Relaxed structures: Pnma CuSbS2(001) on P63mc ZnO(10-10)

3 cells of CuSbS2(001) on 4 of ZnO(10-10), with [100] along [1-21-3]; the film is strained by +3.0% and −4.5% in the plane and +1.4% along its normal. The learned potential PET-MAD placed the film on the substrate, for up to three pairs of terminations. DFT then relaxed up to 6 Å on each side of the interface, with the rest of the substrate held and the rest of the film rigid, and the same atoms of each slab alone.

The interface (24 Cu, 64 O, 48 S, 24 Sb and 64 Zn atoms), relaxed in r2SCAN+rVV10:
224
Lattice="3.232 5.2019 0 -9.6961 5.2019 0 0 0 64" pbc="T T F"
O -4.851 3.217 7.1
O -1.619 3.217 7.1
O 1.613 3.217 7.1
O -4.851 8.418 7.1
Zn -8.087 5.027 7.423
Zn -4.855 5.027 7.423
Zn -1.623 5.027 7.423
Zn 1.609 5.027 7.423
Zn -3.235 2.608 7.902
Zn -0.003 2.608 7.902
Zn -6.467 7.81 7.902
Zn -3.235 7.809 7.902
O -0.007 0.644 8.028
O -6.471 5.846 8.028
O -3.239 5.846 8.028
O -0.007 5.846 8.028
O -3.233 3.235 9.858
O -0.001 3.235 9.858
Zn -6.466 5.194 9.931
Zn -3.233 5.194 9.931
Zn -0.001 5.194 9.931
O -6.465 8.436 9.858
O -3.233 8.436 9.858
Zn -6.466 10.396 9.931
Zn -4.849 2.624 10.775
Zn -1.617 2.625 10.775
Zn 1.615 2.624 10.775
O -8.081 5.846 10.807
O -4.849 5.846 10.807
O -1.617 5.846 10.807
O 1.615 5.846 10.807
Zn -4.849 7.826 10.775
O -4.848 3.228 12.661
O -1.616 3.228 12.661
O 1.616 3.228 12.661
Zn -8.08 5.204 12.661
Zn -4.848 5.204 12.661
Zn -1.616 5.204 12.661
Zn 1.616 5.204 12.661
O -4.848 8.43 12.661
O 0 0.627 13.594
Zn -3.232 2.603 13.594
Zn 0 2.603 13.594
O -6.464 5.829 13.594
O -3.232 5.829 13.594
O 0 5.829 13.594
Zn -6.464 7.805 13.594
Zn -3.232 7.805 13.594
Zn 0 0.002 15.46
O -3.232 3.228 15.46
O 0 3.228 15.46
Zn -6.464 5.204 15.46
Zn -3.232 5.204 15.46
Zn 0 5.204 15.46
O -6.464 8.43 15.46
O -3.232 8.43 15.46
Zn -4.848 2.603 16.393
Zn -1.616 2.603 16.393
Zn 1.616 2.603 16.393
O -8.08 5.829 16.393
O -4.848 5.829 16.393
O -1.616 5.829 16.393
O 1.616 5.829 16.393
Zn -4.848 7.805 16.393
O -4.848 3.228 18.259
O -1.616 3.228 18.259
O 1.616 3.228 18.259
Zn -8.08 5.204 18.259
Zn -4.848 5.204 18.259
Zn -1.616 5.204 18.259
Zn 1.616 5.204 18.259
O -4.848 8.43 18.259
O 0 0.627 19.192
Zn -3.232 2.603 19.192
Zn 0 2.603 19.192
O -6.464 5.829 19.192
O -3.232 5.829 19.192
O 0 5.829 19.192
Zn -6.464 7.805 19.192
Zn -3.232 7.805 19.192
Zn 0 0.002 21.058
O -3.232 3.228 21.058
O 0 3.228 21.058
Zn -6.464 5.204 21.058
Zn -3.232 5.204 21.058
Zn 0 5.204 21.058
O -6.464 8.43 21.058
O -3.232 8.43 21.058
Zn -4.848 2.603 21.991
Zn -1.616 2.603 21.991
Zn 1.616 2.603 21.991
O -8.08 5.829 21.991
O -4.848 5.829 21.991
O -1.616 5.829 21.991
O 1.616 5.829 21.991
Zn -4.848 7.805 21.991
Zn -1.587 5.193 23.841
Zn 1.601 5.192 23.837
O -4.79 3.237 23.855
O -1.566 3.225 23.863
O 1.563 3.226 23.863
Zn -8.106 5.212 23.866
Zn -4.823 5.224 23.87
O -4.889 8.429 23.864
O -6.466 5.835 24.708
Zn -3.224 7.796 24.651
O -0.042 0.61 24.776
Zn -3.164 2.611 24.77
O -3.176 5.834 24.769
O 0 5.842 24.804
Zn -6.527 7.787 24.769
Zn 0 2.568 24.868
O -3.178 8.497 26.517
Zn 0.094 5.142 26.618
Zn -6.437 5.289 26.649
O -3.119 3.283 26.666
Zn 3.119 5.182 26.662
Zn -3.196 5.25 26.688
O -6.631 8.388 26.677
O 0.01 3.193 26.765
Zn -4.802 2.605 27.176
Zn -4.867 7.865 27.191
O -4.807 5.988 27.324
O -8.127 5.622 27.422
O -1.551 5.936 27.621
O 1.571 5.876 27.628
Zn -8.13 7.51 27.682
Zn -1.589 2.602 27.762
Sb -0.518 5.719 29.567
S -1.759 3.631 29.933
Sb -3.803 7.479 29.929
Sb -6.743 9.652 29.905
S -8.059 7.55 30.068
S -4.927 5.471 30.418
Cu -6.973 5.89 31.247
Cu -0.338 2.368 31.27
Cu -3.644 3.838 31.285
S -1.706 7.184 31.341
S 1.626 5.682 31.503
S -4.845 9.126 31.518
S -0.018 2.982 33.44
S -3.256 4.635 33.421
S -6.523 6.437 33.454
Cu -2.024 6.576 33.517
Cu 1.237 4.861 33.553
Cu -5.26 8.319 33.573
S -0.008 6.416 34.663
S -3.24 8.15 34.663
S -6.472 9.884 34.663
Sb -1.973 3.271 35.131
Sb -5.205 5.005 35.131
Sb -8.437 6.739 35.131
Sb 1.126 4.762 37.013
Sb -2.106 6.496 37.013
Sb -5.338 8.23 37.013
S -0.826 1.61 37.481
S -4.058 3.344 37.481
S -7.29 5.078 37.481
Cu -2.054 3.167 38.611
Cu -5.286 4.901 38.611
Cu -8.518 6.635 38.611
S -0.812 5.08 38.703
S -4.044 6.814 38.703
S -7.276 8.547 38.703
S -2.428 2.479 40.746
S -5.66 4.213 40.746
S -8.892 5.947 40.746
Cu -0.442 5.768 40.839
Cu -3.675 7.502 40.839
Cu -6.907 9.236 40.839
S 0.786 4.213 41.971
S -2.446 5.947 41.971
S -5.678 7.68 41.971
Sb -0.489 2.159 42.436
Sb -3.721 3.893 42.436
Sb -6.953 5.627 42.436
Sb -0.354 5.864 44.32
Sb -3.586 7.599 44.32
Sb -6.818 9.332 44.32
S -1.628 3.813 44.791
S -4.86 5.547 44.791
S -8.092 7.281 44.791
Cu -0.401 2.256 45.921
Cu -3.633 3.99 45.921
Cu -6.865 5.724 45.921
S 1.586 5.548 46.009
S -1.646 7.282 46.009
S -4.878 9.015 46.009
S -0.033 2.951 48.055
S -3.265 4.685 48.055
Cu 1.217 4.858 48.145
S -6.497 6.419 48.055
Cu -2.015 6.592 48.145
Cu -5.247 8.326 48.145
S -0.008 6.416 49.276
S -3.24 8.15 49.276
S -6.472 9.884 49.276
Sb -1.973 3.271 49.743
Sb -5.205 5.005 49.743
Sb -8.437 6.739 49.743
Sb 1.126 4.762 51.626
Sb -2.106 6.496 51.626
Sb -5.338 8.23 51.626
S -0.826 1.61 52.093
S -4.058 3.344 52.093
S -7.29 5.078 52.093
Cu -2.057 3.168 53.2
Cu -5.289 4.903 53.2
Cu -8.521 6.636 53.2
S -0.811 5.083 53.305
S -4.043 6.817 53.305
S -7.275 8.55 53.305
S -2.439 2.457 55.31
S -5.671 4.19 55.31
S -8.903 5.924 55.31
Cu -0.447 5.759 55.455
Cu -3.679 7.493 55.455
Cu -6.911 9.227 55.455
S 0.808 4.232 56.577
S -2.424 5.966 56.577
S -5.656 7.7 56.577
Sb -0.416 2.242 56.926
Sb -3.648 3.976 56.926
Sb -6.88 5.71 56.926

The strained slab of Pnma CuSbS2(001) alone (24 Cu, 48 S and 24 Sb atoms), relaxed in r2SCAN+rVV10:
96
Lattice="3.232 5.2019 0 -9.6961 5.2019 0 0 0 40.32" pbc="T T F"
Sb -0.393 5.804 6.609
Sb -3.625 7.538 6.61
Sb -6.857 9.272 6.61
S -1.63 3.819 6.955
S -4.862 5.553 6.955
S -8.094 7.287 6.954
Cu -0.357 2.317 8.092
Cu -3.588 4.051 8.092
Cu -6.821 5.785 8.092
S 1.641 5.615 8.198
S -1.591 7.349 8.198
S -4.823 9.084 8.198
S -0.012 2.974 10.235
S -3.244 4.708 10.235
S -6.476 6.442 10.235
Cu 1.241 4.884 10.3
Cu -1.991 6.618 10.3
Cu -5.223 8.352 10.3
S 0.014 6.437 11.445
S -3.218 8.171 11.445
S -6.45 9.905 11.445
Sb -1.951 3.292 11.913
Sb -5.183 5.026 11.913
Sb -8.415 6.76 11.913
Sb 1.148 4.783 13.795
Sb -2.084 6.517 13.795
Sb -5.316 8.251 13.795
S -0.804 1.631 14.263
S -4.036 3.365 14.263
S -7.268 5.099 14.263
Cu -2.032 3.187 15.393
Cu -5.264 4.921 15.393
Cu -8.496 6.655 15.393
S -0.79 5.1 15.485
S -4.022 6.834 15.485
S -7.254 8.568 15.485
S -2.406 2.499 17.528
S -5.638 4.233 17.528
S -8.87 5.967 17.528
Cu -0.42 5.789 17.621
Cu -3.653 7.523 17.621
Cu -6.885 9.257 17.621
S 0.808 4.233 18.753
S -2.425 5.967 18.753
S -5.657 7.701 18.753
Sb -0.467 2.18 19.218
Sb -3.699 3.914 19.218
Sb -6.931 5.647 19.218
Sb -0.332 5.885 21.102
Sb -3.564 7.619 21.102
Sb -6.796 9.353 21.102
S -1.606 3.833 21.573
S -4.838 5.567 21.573
S -8.07 7.301 21.573
Cu -0.379 2.277 22.703
Cu -3.611 4.011 22.703
Cu -6.843 5.745 22.703
S 1.608 5.568 22.791
S -1.624 7.302 22.791
S -4.856 9.036 22.791
S -0.011 2.972 24.837
S -3.243 4.706 24.837
S -6.475 6.44 24.837
Cu 1.239 4.879 24.927
Cu -1.993 6.613 24.927
Cu -5.225 8.347 24.927
S 0.014 6.437 26.058
S -3.218 8.171 26.058
S -6.45 9.905 26.058
Sb -1.951 3.292 26.525
Sb -5.183 5.026 26.525
Sb -8.415 6.76 26.525
Sb 1.148 4.783 28.408
Sb -2.084 6.517 28.408
Sb -5.316 8.251 28.408
S -0.804 1.631 28.875
S -4.036 3.365 28.875
S -7.268 5.099 28.875
Cu -2.035 3.189 29.982
Cu -5.267 4.923 29.982
Cu -8.499 6.657 29.982
S -0.789 5.103 30.087
S -4.021 6.837 30.087
S -7.253 8.571 30.087
S -2.417 2.477 32.092
S -5.649 4.211 32.092
S -8.881 5.945 32.092
Cu -0.425 5.78 32.237
Cu -3.657 7.514 32.237
Cu -6.889 9.248 32.237
S 0.83 4.253 33.359
S -2.402 5.987 33.359
S -5.634 7.721 33.359
Sb -0.394 2.262 33.708
Sb -3.626 3.996 33.708
Sb -6.858 5.73 33.708

The interface (24 Cu, 64 O, 48 S, 24 Sb and 64 Zn atoms), relaxed in r2SCAN+rVV10:
224
Lattice="3.232 5.2019 0 -9.6961 5.2019 0 0 0 64" pbc="T T F"
O -4.851 3.217 7.163
O -1.619 3.217 7.163
O 1.613 3.217 7.163
O -4.851 8.418 7.163
Zn -8.087 5.027 7.487
Zn -4.855 5.027 7.487
Zn -1.623 5.027 7.487
Zn 1.609 5.027 7.487
Zn -3.235 2.608 7.965
Zn -0.003 2.608 7.965
Zn -6.467 7.81 7.965
Zn -3.235 7.809 7.965
O -0.007 0.644 8.092
O -6.471 5.846 8.092
O -3.239 5.846 8.092
O -0.007 5.846 8.092
O -3.233 3.235 9.921
O -0.001 3.235 9.921
O -6.465 8.436 9.921
O -3.233 8.436 9.921
Zn -6.466 5.194 9.994
Zn -3.233 5.194 9.994
Zn -0.001 5.194 9.994
Zn -6.466 10.396 9.994
Zn -4.849 2.624 10.839
Zn -1.617 2.625 10.839
Zn 1.615 2.624 10.839
Zn -4.849 7.826 10.839
O -8.081 5.846 10.87
O -4.849 5.846 10.87
O -1.617 5.846 10.87
O 1.615 5.846 10.87
O -4.848 3.228 12.725
O -1.616 3.228 12.725
O 1.616 3.228 12.725
Zn -8.08 5.204 12.725
Zn -4.848 5.204 12.725
Zn -1.616 5.204 12.725
Zn 1.616 5.204 12.725
O -4.848 8.43 12.725
O 0 0.627 13.658
Zn -3.232 2.603 13.658
Zn 0 2.603 13.658
O -6.464 5.829 13.658
O -3.232 5.829 13.658
O 0 5.829 13.658
Zn -6.464 7.805 13.658
Zn -3.232 7.805 13.658
Zn 0 0.002 15.524
O -3.232 3.228 15.524
O 0 3.228 15.524
Zn -6.464 5.204 15.524
Zn -3.232 5.204 15.524
Zn 0 5.204 15.524
O -6.464 8.43 15.524
O -3.232 8.43 15.524
Zn -4.848 2.603 16.457
Zn -1.616 2.603 16.457
Zn 1.616 2.603 16.457
O -8.08 5.829 16.457
O -4.848 5.829 16.457
O -1.616 5.829 16.457
O 1.616 5.829 16.457
Zn -4.848 7.805 16.457
O -4.848 3.228 18.323
O -1.616 3.228 18.323
O 1.616 3.228 18.323
Zn -8.08 5.204 18.323
Zn -4.848 5.204 18.323
Zn -1.616 5.204 18.323
Zn 1.616 5.204 18.323
O -4.848 8.43 18.323
O 0 0.627 19.256
Zn -3.232 2.603 19.256
Zn 0 2.603 19.256
O -6.464 5.829 19.256
O -3.232 5.829 19.256
O 0 5.829 19.256
Zn -6.464 7.805 19.256
Zn -3.232 7.805 19.256
Zn 0 0.002 21.122
O -3.232 3.228 21.122
O 0 3.228 21.122
Zn -6.464 5.204 21.122
Zn -3.232 5.204 21.122
Zn 0 5.204 21.122
O -6.464 8.43 21.122
O -3.232 8.43 21.122
Zn -4.848 2.603 22.055
Zn -1.616 2.603 22.055
Zn 1.616 2.603 22.055
O -8.08 5.829 22.055
O -4.848 5.829 22.055
O -1.616 5.829 22.055
O 1.616 5.829 22.055
Zn -4.848 7.805 22.055
O -4.848 3.246 23.897
O -1.617 3.214 23.921
O 1.617 3.228 23.93
Zn -8.069 5.221 23.934
Zn -4.838 5.216 23.914
Zn -1.643 5.184 23.91
Zn 1.602 5.21 23.935
O -4.828 8.439 23.93
O -0.002 0.626 24.814
Zn -3.248 2.555 24.782
Zn 0.001 2.583 24.836
O -6.438 5.843 24.836
O -0.044 5.798 24.835
O -3.232 5.85 24.846
Zn -6.451 7.813 24.833
Zn -3.206 7.816 24.84
O -3.283 3.248 26.621
Zn -6.394 5.233 26.733
Zn -3.288 5.21 26.711
Zn -0.063 5.173 26.744
O -3.103 8.438 26.735
O -6.45 8.472 26.726
Zn -0.023 0.056 26.755
O -0.011 3.208 26.751
Zn -1.679 2.516 27.445
O -8.04 5.821 27.49
O 1.542 5.851 27.451
Zn -8.052 7.697 27.474
Zn -4.79 7.896 27.495
O -4.817 5.98 27.62
Zn -1.539 7.643 27.606
O -1.688 5.726 27.703
Cu -2.04 4.772 29.44
Cu -5.088 6.125 29.636
S -3.31 2.892 29.652
S -6.557 4.361 29.71
S -0.091 1.089 29.768
Cu 1.186 2.832 30.343
S -6.339 7.914 30.329
S -0.106 4.581 30.725
S -3.207 6.178 30.927
Sb -2.049 1.375 31.318
Sb -8.52 4.741 31.26
Sb -5.306 3.099 31.451
Sb -2.082 4.527 33.106
Sb -5.312 6.22 33.208
Sb 1.11 2.758 33.269
S 2.384 4.811 33.633
S -0.85 6.537 33.722
S -4.085 8.285 33.689
Cu -2.076 1.162 34.792
Cu -5.308 2.896 34.792
Cu -8.54 4.63 34.792
S -0.834 3.075 34.884
S -4.066 4.809 34.884
S -7.298 6.543 34.884
S 0.782 5.676 36.927
S -2.45 7.41 36.927
S -5.682 9.144 36.927
Cu -0.464 3.764 37.02
Cu -3.696 5.497 37.02
Cu -6.928 7.231 37.02
S 0.764 2.208 38.152
S -2.468 3.942 38.152
S -5.7 5.676 38.152
Sb 2.722 5.356 38.617
Sb -0.51 7.09 38.617
Sb -3.743 8.824 38.617
Sb -0.375 3.86 40.502
Sb -3.607 5.594 40.502
Sb -6.84 7.328 40.502
S -1.65 1.808 40.972
S -4.882 3.542 40.972
S -8.114 5.276 40.972
Cu -0.422 0.252 42.102
Cu -3.654 1.986 42.102
Cu -6.886 3.72 42.102
S 1.565 3.543 42.19
S -1.667 5.277 42.19
S -4.899 7.011 42.19
S -0.055 0.947 44.236
S -3.287 2.681 44.236
S -6.519 4.415 44.236
Cu 1.196 2.853 44.326
Cu -2.036 4.587 44.326
Cu -5.268 6.321 44.326
S -0.03 4.412 45.457
S -3.262 6.145 45.457
S -6.494 7.879 45.457
Sb -1.994 1.267 45.924
Sb -5.226 3.001 45.924
Sb -8.458 4.735 45.924
Sb 1.105 2.757 47.807
Sb -2.127 4.492 47.807
Sb -5.359 6.225 47.807
S 2.384 4.807 48.274
S -0.848 6.541 48.274
S -4.08 8.275 48.274
Cu -2.076 1.162 49.405
Cu -5.308 2.896 49.405
Cu -8.54 4.63 49.405
S -0.834 3.075 49.497
S -4.066 4.809 49.497
S -7.298 6.543 49.497
S 0.782 5.676 51.54
S -2.45 7.41 51.54
S -5.682 9.144 51.54
Cu -0.464 3.764 51.632
Cu -3.696 5.497 51.632
Cu -6.928 7.231 51.632
S 0.785 2.239 52.752
S -2.447 3.973 52.752
S -5.679 5.707 52.752
Sb 2.754 5.398 53.19
Sb -0.478 7.132 53.19
Sb -3.71 8.866 53.19
Sb -0.323 4.025 55.204
Sb -3.555 5.759 55.204
Sb -6.787 7.493 55.204
S -1.534 1.965 55.742
S -4.766 3.699 55.742
S -7.999 5.433 55.742
Cu 2.805 5.351 56.221
Cu -0.427 7.085 56.221
Cu -3.659 8.819 56.221
S 1.585 3.64 56.878
S -1.647 5.374 56.878
S -4.879 7.108 56.878

The strained slab of Pnma CuSbS2(001) alone (24 Cu, 48 S and 24 Sb atoms), relaxed in r2SCAN+rVV10:
96
Lattice="3.232 5.2019 0 -9.6961 5.2019 0 0 0 40.32" pbc="T T F"
S -0.101 1.119 6.467
S -3.307 2.733 6.53
S -6.431 4.488 6.488
S -6.331 8.088 6.807
Cu -2.043 4.456 7.095
Cu 1.239 2.754 7.153
Cu -5.285 6.241 7.269
S 0.055 4.515 7.744
S -3.156 6.235 7.775
Sb -8.503 4.748 7.934
Sb -1.959 1.405 8.183
Sb -5.199 3.147 8.2
Sb -2.087 4.531 10.137
Sb 1.126 2.767 10.174
Sb -5.331 6.264 10.194
S 2.396 4.795 10.575
S -0.834 6.557 10.62
S -4.076 8.294 10.603
Cu -2.093 1.132 11.732
Cu -5.325 2.866 11.732
Cu -8.557 4.6 11.732
S -0.851 3.045 11.823
S -4.083 4.779 11.823
S -7.315 6.513 11.823
S 0.765 5.646 13.866
S -2.467 7.38 13.866
S -5.699 9.114 13.866
Cu -0.481 3.734 13.959
Cu -3.713 5.468 13.959
Cu -6.945 7.202 13.959
S 0.747 2.178 15.091
S -2.485 3.912 15.091
S -5.717 5.646 15.091
Sb 2.704 5.326 15.556
Sb -0.528 7.06 15.556
Sb -3.76 8.794 15.556
Sb -0.393 3.83 17.441
Sb -3.625 5.564 17.441
Sb -6.857 7.298 17.441
S -1.667 1.778 17.911
S -4.899 3.512 17.911
S -8.131 5.246 17.911
Cu 2.793 5.424 19.041
Cu -0.439 7.158 19.041
Cu -3.672 8.892 19.041
S 1.547 3.513 19.129
S -1.685 5.247 19.129
S -4.917 6.981 19.129
S -0.072 0.917 21.175
S -3.304 2.651 21.175
S -6.536 4.385 21.175
Cu 1.178 2.824 21.265
Cu -2.054 4.558 21.265
Cu -5.286 6.292 21.265
S -0.047 4.382 22.396
S -3.279 6.116 22.396
S -6.511 7.85 22.396
Sb -2.012 1.237 22.863
Sb -5.244 2.971 22.863
Sb -8.476 4.705 22.863
Sb 1.087 2.728 24.746
Sb -2.144 4.462 24.746
Sb -5.376 6.196 24.746
S 2.367 4.777 25.213
S -0.865 6.511 25.213
S -4.097 8.245 25.213
Cu -2.093 1.132 26.344
Cu -5.325 2.866 26.344
Cu -8.557 4.6 26.344
S -0.851 3.045 26.436
S -4.083 4.779 26.436
S -7.315 6.513 26.436
S 0.765 5.646 28.479
S -2.467 7.38 28.479
S -5.699 9.114 28.479
Cu -0.481 3.734 28.571
Cu -3.713 5.468 28.571
Cu -6.945 7.202 28.571
S 0.768 2.209 29.691
S -2.464 3.943 29.691
S -5.696 5.677 29.691
Sb 2.736 5.369 30.129
Sb -0.496 7.103 30.129
Sb -3.728 8.837 30.129
Sb -0.34 3.996 32.143
Sb -3.572 5.73 32.143
Sb -6.804 7.464 32.143
S -1.552 1.935 32.681
S -4.784 3.669 32.681
S -8.016 5.403 32.681
Cu 2.787 5.322 33.161
Cu -0.445 7.056 33.161
Cu -3.677 8.79 33.161
S 1.568 3.611 33.817
S -1.664 5.345 33.817
S -4.896 7.079 33.817
